Relaxed surfaces of Cr7Zn2S6SbSe2 (P-31m)

Miller indices refer to the conventional cell with roughly a = 6.3 Å, c = 9.0 Å. A slab's termination, or an adsorbate's site, needn't be the most stable one. Unless it was free, the lattice is the bulk crystal's, which may come from another functional.

A (0001) slab (28 Cr, 24 S, 4 Sb, 8 Se and 8 Zn atoms, net moment 100 μB), relaxed in r2SCAN:
72
Lattice="6.3478 0 0 0 10.9947 0 0 0 32.3789" pbc="T T F"
Zn 4.533 3.257 6.962
Zn 4.533 7.737 6.962
Cr 3.339 5.497 7.483
S 2.082 0 8.694
S 5.277 1.841 8.762
S 2.183 3.785 8.782
S 2.183 7.209 8.782
S 5.277 9.154 8.762
S 5.22 5.497 8.917
Cr 1.1 1.807 9.825
Cr 1.1 9.188 9.825
Cr 4.129 0 9.87
Cr 1.063 5.497 10.023
Cr 4.253 3.621 10.093
Cr 4.253 7.374 10.093
Sb 6.333 0 11.559
Se 3.148 1.807 11.676
Se 6.339 3.675 11.736
Sb 3.178 5.497 11.729
Se 6.339 7.32 11.736
Se 3.148 9.187 11.676
Cr 2.113 0 13.278
Cr 5.277 1.848 13.275
Cr 2.1 3.619 13.339
Cr 5.352 5.497 13.324
Cr 2.1 7.376 13.339
Cr 5.277 9.147 13.275
S 4.273 0 14.69
S 1.053 1.798 14.732
S 4.255 3.698 14.748
S 4.255 7.297 14.748
S 1.053 9.196 14.732
S 1.108 5.497 14.78
Cr 6.331 0 16.18
Zn 3.175 1.823 16.187
Zn 6.347 3.674 16.192
Cr 3.19 5.497 16.199
Zn 6.347 7.32 16.192
Zn 3.175 9.172 16.187
S 2.065 0 17.599
S 5.267 1.799 17.631
S 2.121 3.699 17.646
S 2.121 7.296 17.646
S 5.267 9.195 17.631
S 5.249 5.497 17.689
Cr 1.074 1.879 19.04
Cr 1.074 9.116 19.04
Cr 4.17 0 19.055
Cr 4.245 3.649 19.103
Cr 1.061 5.497 19.1
Cr 4.245 7.345 19.103
Sb 6.344 0 20.65
Se 3.182 1.823 20.643
Se 3.182 9.172 20.643
Se 0.026 3.69 20.703
Se 0.026 7.305 20.703
Sb 3.188 5.497 20.819
Cr 5.268 1.877 22.286
Cr 5.268 9.118 22.286
Cr 2.111 0 22.356
Cr 5.393 5.497 22.508
Cr 2.074 3.69 22.554
Cr 2.074 7.304 22.554
S 4.301 0 23.462
S 0.991 1.712 23.597
S 4.244 3.656 23.617
S 4.244 7.338 23.617
S 0.991 9.283 23.597
S 1.092 5.497 23.685
Cr 6.183 0 24.896
Zn 4.988 2.24 25.417
Zn 4.988 8.755 25.417

A (0001) slab (14 Cr, 12 S, 2 Sb, 4 Se and 4 Zn atoms, net moment 50 μB), relaxed in r2SCAN with the first 18 atoms held:
36
Lattice="6.3478 0 0 -3.1739 5.4973 0 0 0 30.9302" pbc="T T F"
Sb 0 0 11.665
Se 3.174 1.832 11.665
Se 0 3.665 11.665
Cr 2.15 0 13.311
Cr -1.075 1.862 13.311
Cr 2.099 3.635 13.311
S 4.257 0 14.741
S 1.045 1.81 14.741
S -2.129 3.687 14.741
Cr 0 0 16.189
Zn 3.174 1.832 16.189
Zn 0 3.665 16.189
S 2.09 0 17.638
S -1.045 1.81 17.638
S 2.129 3.687 17.638
Cr 4.197 0 19.068
Cr 1.075 1.862 19.068
Cr -2.099 3.635 19.068
Zn 3.174 1.832 6.289
Zn 0 3.665 6.289
Cr 0 0 7.476
S 2.033 0 8.735
S -1.017 1.761 8.735
S 2.157 3.737 8.735
Cr 4.208 0 9.974
Cr 1.07 1.853 9.974
Cr -2.104 3.644 9.974
Se 3.174 1.832 20.546
Se 0 3.665 20.546
Sb 0 0 20.727
Cr 2.116 0 22.533
Cr -1.058 1.832 22.533
Cr 2.116 3.665 22.533
S 4.246 0 23.567
S 1.051 1.82 23.567
S -2.123 3.678 23.567

A (2-1-12) slab (28 Cr, 24 S, 4 Sb, 8 Se and 8 Zn atoms, net moment 108 μB), relaxed in r2SCAN:
72
Lattice="10.9947 0 0 0 11.0538 0 0 0 22.29" pbc="T T F"
Sb 5.497 1.918 6.785
Se 1.829 1.939 7.216
Se 9.166 1.939 7.216
S 5.497 9.209 7.212
Cr 0 10.983 7.219
Cr 3.657 10.992 7.233
Cr 7.338 10.992 7.233
Cr 0 3.836 7.336
S 1.833 9.135 7.282
S 9.162 9.135 7.282
Cr 3.666 3.848 7.396
Cr 7.328 3.848 7.396
S 1.783 5.613 7.373
S 5.497 5.647 7.384
S 9.211 5.613 7.373
Cr 0 7.4 7.403
Zn 3.704 7.442 7.511
Zn 7.291 7.442 7.511
Cr 5.497 1.999 9.732
Cr 5.497 9.203 9.711
Cr 1.863 2.03 9.799
Cr 9.132 2.03 9.799
Zn 1.793 5.582 9.786
Zn 9.202 5.582 9.786
Cr 1.854 9.15 9.767
Cr 9.141 9.15 9.767
Sb 0 0.065 9.898
Se 3.651 0.074 9.895
Se 7.344 0.074 9.895
S 3.727 3.785 9.935
S 7.268 3.785 9.935
Cr 5.497 5.587 9.866
S 0 3.746 9.965
S 3.698 7.373 9.962
S 7.296 7.373 9.962
S 0 7.464 9.973
S 5.497 1.885 12.317
S 1.799 1.976 12.328
S 9.196 1.976 12.328
S 5.497 5.603 12.325
Cr 0 3.762 12.424
S 1.77 5.564 12.354
S 9.224 5.564 12.354
Se 1.846 9.275 12.395
Sb 5.497 9.284 12.392
Se 9.148 9.275 12.395
Cr 3.643 0.199 12.523
Cr 7.351 0.199 12.523
Zn 3.704 3.767 12.504
Zn 7.29 3.767 12.504
Cr 3.635 7.319 12.491
Cr 7.36 7.319 12.491
Cr 0 0.146 12.579
Cr 0 7.35 12.558
Zn 1.794 1.907 14.779
Zn 9.201 1.907 14.779
Cr 5.497 1.95 14.887
S 0 3.702 14.906
S 3.714 3.736 14.917
S 7.281 3.736 14.917
Cr 1.831 5.501 14.894
Cr 9.164 5.501 14.894
S 3.664 0.214 15.008
S 7.33 0.214 15.008
Cr 5.497 5.513 14.954
S 0 0.14 15.078
Se 3.669 7.41 15.074
Se 7.326 7.41 15.074
Cr 1.84 9.411 15.057
Cr 5.497 9.42 15.071
Cr 9.154 9.411 15.057
Sb 0 7.431 15.505

A (2-1-11) slab (28 Cr, 24 S, 4 Sb, 8 Se and 8 Zn atoms, net moment 104 μB), relaxed in r2SCAN with the first 30 atoms held:
72
Lattice="10.9947 0 0 5.4973 9.5899 0 0 0 25.7533" pbc="T T F"
S 3.687 5.776 10.642
S 7.308 5.776 10.642
S 10.995 5.763 10.678
Cr 5.497 4.061 11.212
Cr 9.132 4.078 11.163
Cr 12.857 4.078 11.163
Se 3.665 2.169 11.633
Se 7.33 2.169 11.633
Sb 10.995 2.169 11.633
Cr 1.862 0.26 12.102
Cr 5.497 0.277 12.054
Cr 9.132 0.26 12.102
S 5.497 8.164 12.587
S 9.184 8.152 12.623
S 12.805 8.152 12.623
Zn 7.33 6.439 13.13
Cr 10.995 6.439 13.13
Zn 14.66 6.439 13.13
S 9.184 4.726 13.637
S 12.805 4.726 13.637
S 5.497 4.713 13.673
Cr 3.635 3.028 14.158
Cr 7.36 3.028 14.158
Cr 10.995 3.011 14.207
Se 1.832 1.118 14.628
Sb 5.497 1.118 14.628
Se 9.162 1.118 14.628
Cr 5.497 8.816 15.049
Cr 9.132 8.799 15.097
Cr 12.857 8.799 15.097
Zn 1.381 0.046 6.653
Zn 9.614 0.046 6.653
S 9.254 6.483 7.388
S 12.735 6.483 7.388
S 5.497 6.695 7.799
Cr 10.995 4.766 7.868
Cr 3.709 5.071 8.025
Cr 7.286 5.071 8.025
Sb 5.497 3.1 8.276
Se 9.144 3.232 8.678
Se 12.845 3.232 8.678
Cr 10.995 1.349 8.913
Cr 10.995 7.338 8.887
Cr 3.605 1.342 9.003
Cr 7.389 1.342 9.003
Zn 8.331 7.381 9.276
Zn 13.658 7.381 9.276
S 10.995 9.524 9.576
S 7.279 9.348 9.723
S 14.71 9.348 9.723
Cr 5.497 7.465 10.116
S 7.202 7.181 15.499
S 14.787 7.181 15.499
S 10.995 7.299 15.454
Cr 5.497 5.421 16.132
S 3.716 3.553 16.605
S 7.279 3.553 16.605
S 10.995 3.476 16.736
Cr 1.869 1.767 17.173
Cr 9.126 1.767 17.173
Cr 5.497 1.86 17.22
Zn 9.119 4.73 17.404
Zn 12.87 4.73 17.404
Se 3.705 0.037 17.584
Se 7.29 0.037 17.584
Cr 7.285 7.597 17.946
Cr 14.704 7.597 17.946
Sb 10.995 0.056 18.015
Cr 10.995 7.69 17.952
S 5.497 6.142 18.37
S 9.177 6.401 18.816
S 12.813 6.401 18.816

A (10-11) slab (21 Cr, 18 S, 3 Sb, 6 Se and 6 Zn atoms, net moment 77 μB), relaxed in r2SCAN with the first 18 atoms held:
54
Lattice="6.3478 0 0 3.1739 10.5884 0 0 0 27.6756" pbc="T T F"
Cr 4.197 10.194 11.838
Zn 3.174 6.783 11.91
Cr 2.099 3.387 11.956
S 5.303 8.033 12.643
Sb 3.174 1.013 12.693
S 4.219 4.582 12.743
Cr 7.423 9.228 13.43
Cr 5.324 2.42 13.548
Zn 6.348 5.831 13.476
S 2.129 7.058 14.247
Se 6.348 0.062 14.259
S 7.431 3.642 14.29
Cr 4.249 8.307 14.945
Cr 3.174 4.88 15.042
Cr 2.099 1.453 15.139
S 4.219 2.702 15.837
S 5.264 6.118 15.794
Se 6.348 9.699 15.825
Zn 5.23 10.406 7.385
Cr 4.017 2.016 7.456
Sb 6.035 4.148 7.482
Cr 5.249 6.894 7.65
Zn 3.203 8.701 7.556
S 5.521 0.354 8.1
S 7.492 7.46 8.162
Cr 0.891 1.961 8.602
Cr 1.981 5.306 8.8
Se 3.059 3.052 9.567
S 4.174 6.371 9.694
S 5.479 9.894 9.823
Cr 5.268 4.307 10.226
Cr 4.353 0.456 10.283
Cr 6.429 7.775 10.381
Se 6.321 2.036 11.156
S 7.277 5.537 11.153
S 8.433 8.941 11.293
Cr 5.25 0.54 16.646
Cr 7.358 7.343 16.558
Zn 6.279 3.858 16.733
S 2.113 5.307 17.24
S 0.983 1.597 17.296
Sb 3.181 8.735 17.343
Cr 4.169 6.371 18.223
Cr 5.269 10.156 18.326
S 4.346 0.718 18.929
S 5.404 4.217 18.938
Se 6.341 7.744 18.866
Zn 3.607 2.861 19.495
Cr 6.489 1.947 19.631
Cr 7.471 5.473 19.673
Cr 8.532 9.119 19.795
Se 3.058 6.848 20.429
S 4.09 10.427 20.351
S 1.796 3.369 20.619
